Relaxed structures from a DFT study of an ordered monolayer of the alcohol C4H10O (R-OH → RO* + ½ H2, R = butyl) on bare W(110)

They can include metastable forms, forms that only their symmetry keeps from distorting, and reference structures, such as a clean host or a free molecule. Many lattices were held, and may come from another functional. Learned potentials proposed many of the starting structures, and made any amorphous part.

A slab (4 C, 9 H, 1 O and 12 W atoms), relaxed in rev-vdW-DF2 with the first 6 atoms held:
26
Lattice="0.9126 5.1624 0 -3.6504 2.5812 0 0 0 30" pbc="T T F"
W -1.825 1.291 1
W -2.738 3.872 1
W 0 3.872 1
W 0 0 3.235
W -0.913 2.581 3.235
W -1.825 5.162 3.235
W -1.826 1.292 5.501
W -2.745 3.873 5.498
W -0.006 3.871 5.473
W -1.835 5.175 7.598
W -0.018 0.03 7.716
W -0.918 2.561 7.719
O -2.26 2.651 9.396
H -2.351 4.701 9.857
C -2.322 3.697 10.377
H -0.216 3.696 10.763
H -3.294 3.619 10.9
C -1.156 3.679 11.347
H -1.2 5.808 11.649
H -1.167 2.741 11.934
C -1.219 4.895 12.276
H -2.191 4.904 12.802
H -2.751 7.521 12.811
C -0.088 4.945 13.302
H -0.152 5.855 13.921
H -0.124 4.078 13.981

A slab (4 C, 9 H, 1 O and 12 W atoms), relaxed in rev-vdW-DF2 with the first 6 atoms held:
26
Lattice="0.9126 5.1624 0 -3.6504 2.5812 0 0 0 30" pbc="T T F"
W -1.825 1.291 1
W -2.738 3.872 1
W 0 3.872 1
W 0 0 3.235
W -0.913 2.581 3.235
W -1.825 5.162 3.235
W -1.815 1.284 5.49
W -2.727 3.862 5.485
W 0.011 3.865 5.485
W -3.629 2.572 7.656
W -0.863 2.553 7.69
W -1.786 5.134 7.688
O -1.493 6.854 9.147
C -1.72 6.946 10.584
H -1.56 3.629 10.718
H -2.736 7.353 10.739
H -1.7 5.914 10.98
H -0.58 2.195 11.059
C -1.575 2.65 11.238
C -1.815 2.843 12.737
H -2.799 3.324 12.893
H -0.646 4.675 12.922
H -1.877 1.859 13.238
H 0.266 3.196 13.294
C -0.72 3.681 13.396
H -0.911 3.833 14.469

A slab (4 C, 9 H, 1 O and 12 W atoms), relaxed in rev-vdW-DF2 with the first 6 atoms held:
26
Lattice="0.9126 5.1624 0 -3.6504 2.5812 0 0 0 30" pbc="T T F"
W -1.825 1.291 1
W -2.738 3.872 1
W 0 3.872 1
W 0 0 3.235
W -0.913 2.581 3.235
W -1.825 5.162 3.235
W -2.742 3.862 5.485
W 0.001 3.874 5.468
W -0.913 6.451 5.508
W -0.907 2.628 7.609
W -1.842 5.178 7.607
W 0.002 0.02 7.924
O -0.195 0.23 9.826
H -0.488 2.297 10.013
C -0.383 1.373 10.649
H -1.938 4.246 11.009
H -1.342 1.256 11.19
C -2.867 4.148 11.604
H 0.581 3.697 11.866
H -2.758 3.235 12.22
C -3.059 5.373 12.501
H -0.403 2.74 12.982
H -0.975 5.542 13.149
C -1.987 5.492 13.584
H -2.134 6.395 14.199
H -2.012 4.621 14.26

A slab (8 C, 18 H, 2 O and 28 W atoms), relaxed in rev-vdW-DF2 with the first 14 atoms held:
56
Lattice="-9.1259 2.5812 0 -0.9126 -5.1624 0 0 0 30" pbc="T T F"
W -2.738 -3.872 1
W -9.126 -1.291 1
W -6.388 -1.291 1
W -3.65 -1.291 1
W -0.913 -1.291 1
W -7.301 1.291 1
W -4.563 1.291 1
W -7.301 -2.581 3.235
W -4.563 -2.581 3.235
W -1.825 -2.581 3.235
W -8.213 0 3.235
W -5.476 0 3.235
W -2.738 0 3.235
W 0 0 3.235
W -2.744 -3.864 5.482
W -9.134 -1.271 5.485
W -6.379 -1.309 5.485
W -3.644 -1.299 5.482
W -0.911 -1.283 5.494
W -7.301 1.292 5.495
W -4.564 1.284 5.496
W -2.735 0.001 7.629
W -1.864 -2.614 7.721
W -7.353 -2.528 7.661
W -4.525 -2.546 7.728
W -8.164 -0.05 7.659
W -5.453 0.023 7.689
W -0.018 -0.021 7.694
O -6.054 -3.434 9.105
O -0.336 -1.738 9.107
C -6.128 -3.517 10.557
C -9.392 0.816 10.558
H -7.136 -1.636 10.712
H -1.382 0.056 10.744
H -2.365 -1.417 10.845
H -6.083 1 10.786
H -8.409 1.243 10.835
H -9.423 -0.248 10.86
H -4.292 1.135 10.888
H -5.385 -1.539 10.966
C -6.28 -2.15 11.193
C -1.404 -0.969 11.166
C -6.503 -2.244 12.705
C -1.327 -0.91 12.692
H -3.366 -4.218 12.899
H -7.386 -2.879 12.905
H -7.582 -0.36 12.909
H -3.448 -0.528 13.01
H -0.358 -0.471 12.999
H -1.347 -1.935 13.109
H -5.645 -2.753 13.181
H -5.831 -0.224 13.188
C -6.708 -0.871 13.347
C -2.473 -0.09 13.285
H -6.874 -0.95 14.432
H -2.421 -0.043 14.383

A slab (8 C, 18 H, 2 O and 28 W atoms), relaxed in rev-vdW-DF2 with the first 14 atoms held:
56
Lattice="0 7.7436 0 -6.3882 2.5812 0 0 0 30" pbc="T T F"
W -1.825 1.291 1
W -5.476 3.872 1
W -2.738 3.872 1
W 0 3.872 1
W -3.65 6.453 1
W -0.913 6.453 1
W -4.563 9.034 1
W 0 0 3.235
W -3.65 2.581 3.235
W -0.913 2.581 3.235
W -4.563 5.162 3.235
W -1.825 5.162 3.235
W -5.476 7.744 3.235
W -2.738 7.744 3.235
W -1.819 1.287 5.481
W -5.476 3.868 5.488
W -2.718 3.86 5.48
W -6.385 6.445 5.502
W -0.894 6.447 5.508
W -3.656 6.458 5.479
W -4.559 9.03 5.511
W -4.5 5.154 7.631
W -1.867 5.178 7.649
W -0.027 0.067 7.686
W -3.627 2.54 7.665
W -0.872 2.562 7.72
W -2.671 7.694 7.66
W -5.413 7.657 7.776
O -5.117 9.45 9.111
O -0.728 4.277 9.207
H -2.894 8.856 10.413
H -2.245 3.862 10.541
C -1.303 4.442 10.547
C -4.914 9.566 10.55
H -4.664 2.879 10.743
H -5.57 5.046 10.734
H -1.563 5.511 10.656
H -4.079 7.591 10.75
C -3.806 8.633 11.007
H -5.88 9.338 11.038
H -0.736 1.878 11.315
C -6.283 5.127 11.577
C -0.392 3.987 11.671
H -5.918 7.248 11.768
H -1.545 7.768 12.361
C -3.491 8.746 12.5
H -0.985 4.115 12.6
H -3.097 2.013 12.72
H -5.25 3.643 12.823
H -2.881 6.672 12.777
C -5.63 4.674 12.883
C -2.479 7.686 12.941
H -4.782 5.327 13.15
H -4.419 8.643 13.094
H -6.35 4.713 13.719
H -2.226 7.782 14.008

A slab (8 C, 18 H, 2 O and 28 W atoms), relaxed in rev-vdW-DF2 with the first 14 atoms held:
56
Lattice="0 7.7436 0 -6.3882 2.5812 0 0 0 30" pbc="T T F"
W -1.825 1.291 1
W -5.476 3.872 1
W -2.738 3.872 1
W 0 3.872 1
W -3.65 6.453 1
W -0.913 6.453 1
W -4.563 9.034 1
W 0 0 3.235
W -3.65 2.581 3.235
W -0.913 2.581 3.235
W -4.563 5.162 3.235
W -1.825 5.162 3.235
W -5.476 7.744 3.235
W -2.738 7.744 3.235
W -1.828 1.286 5.497
W -5.478 3.872 5.482
W -2.723 3.87 5.488
W -0.893 6.433 5.494
W -6.374 6.455 5.486
W -3.67 6.463 5.492
W -4.555 9.031 5.494
W -4.571 5.136 7.639
W -1.829 5.182 7.631
W -6.314 10.286 7.638
W -3.673 2.625 7.662
W -0.881 2.558 7.684
W -2.696 7.715 7.673
W -5.489 7.706 7.933
O -2.416 1.687 9.09
O -5.426 7.755 9.855
C -2.489 1.709 10.55
H -0.258 3.666 10.563
H -0.413 1.182 10.659
H -2.413 2.771 10.847
H -3.509 6.111 10.83
H -3.487 9.068 10.82
C -6.118 7.149 10.939
H -1.52 7.558 10.867
C -1.366 0.876 11.138
H -4.666 4.845 11.213
H -0.498 5.284 11.293
C -4.136 5.714 11.651
C -5.164 6.77 12.064
H -4.651 7.678 12.435
H -2.523 4.501 12.494
C -1.25 1.032 12.656
H -5.54 3.029 12.744
C -3.26 5.255 12.815
H -1.089 2.098 12.901
H -5.773 6.392 12.908
H -0.286 6.861 13.064
H -2.204 8.493 13.138
C -0.108 0.192 13.231
H -2.701 6.1 13.252
H -3.865 4.809 13.622
H -6.38 2.931 14.314

A slab (4 C, 9 H, 1 O and 16 W atoms), relaxed in rev-vdW-DF2 with the first 8 atoms held:
30
Lattice="5.4756 0 0 -1.8252 5.1624 0 0 0 30" pbc="T T F"
W 0.913 1.291 1
W 3.65 1.291 1
W 0 3.872 1
W 2.738 3.872 1
W 0 0 3.235
W 2.738 0 3.235
W -0.913 2.581 3.235
W 1.825 2.581 3.235
W 0.91 1.295 5.499
W 3.641 1.289 5.503
W -0.001 3.879 5.504
W 2.725 3.878 5.466
W 4.49 2.628 7.629
W 5.437 0.03 7.706
W 1.781 2.614 7.736
W 0.986 5.11 7.696
O 1.504 0.838 9.111
C 1.377 0.573 10.544
H 2.604 3.169 10.603
H -0.5 4.637 10.63
H 3.476 0.842 10.885
H 0.408 1.008 10.852
C 2.521 1.14 11.363
C 2.472 2.653 11.575
H 1.466 2.935 11.94
H -0.93 2.875 12.22
H 2.488 0.628 12.345
C 3.53 3.129 12.57
H 3.488 4.221 12.717
H 3.391 2.654 13.555

A slab (4 C, 9 H, 1 O and 16 W atoms), relaxed in rev-vdW-DF2 with the first 8 atoms held:
30
Lattice="-5.4756 0 0 -0.9126 -5.1624 0 0 0 30" pbc="T T F"
W -5.476 -3.872 1
W -2.738 -3.872 1
W -3.65 -1.291 1
W -0.913 -1.291 1
W -4.563 -2.581 3.235
W -1.825 -2.581 3.235
W -2.738 0 3.235
W 0 0 3.235
W -5.48 -3.873 5.497
W -2.744 -3.87 5.499
W -3.659 -1.29 5.475
W -0.927 -1.274 5.488
W -4.63 -2.517 7.646
W -1.88 -2.577 7.693
W -5.428 -0.015 7.675
W -2.786 -0.01 7.72
O -2.181 -4.294 9.117
H -4.323 -2.96 10.473
H -0.81 -4.553 10.636
C -1.899 -4.405 10.551
H -1.902 -2.285 10.781
H -1.502 -0.15 10.906
C -2.332 -3.163 11.304
C -3.839 -2.988 11.473
H -3.853 -0.829 11.671
H -4.253 -3.869 11.996
C -4.178 -1.714 12.242
H -1.85 -3.204 12.301
H -5.261 -1.619 12.42
H -3.669 -1.691 13.221

A slab (4 C, 9 H, 1 O and 16 W atoms), relaxed in rev-vdW-DF2 with the first 8 atoms held:
30
Lattice="-5.4756 0 0 -0.9126 -5.1624 0 0 0 30" pbc="T T F"
W -5.476 -3.872 1
W -2.738 -3.872 1
W -3.65 -1.291 1
W -0.913 -1.291 1
W -4.563 -2.581 3.235
W -1.825 -2.581 3.235
W -2.738 0 3.235
W 0 0 3.235
W -5.451 -3.891 5.505
W -2.734 -3.878 5.488
W -3.658 -1.291 5.474
W -0.937 -1.273 5.497
W -0.916 -5.151 7.623
W -4.559 -2.561 7.632
W -1.825 -2.566 7.613
W -3.638 -5.148 7.954
O -3.652 -5.049 9.859
H -4.404 -2.417 10.001
H -2.362 -3.618 10.612
C -3.341 -4.085 10.857
H -5.41 -3.488 11.011
C -4.414 -3.017 10.951
H -5.321 -0.437 11.19
H -3.242 -4.618 11.822
H -3.204 -1.582 12.008
C -4.199 -2.051 12.11
C -5.282 -0.976 12.151
H -0.799 -1.428 12.317
H -5.103 -0.243 12.953
H -4.189 -2.615 13.062
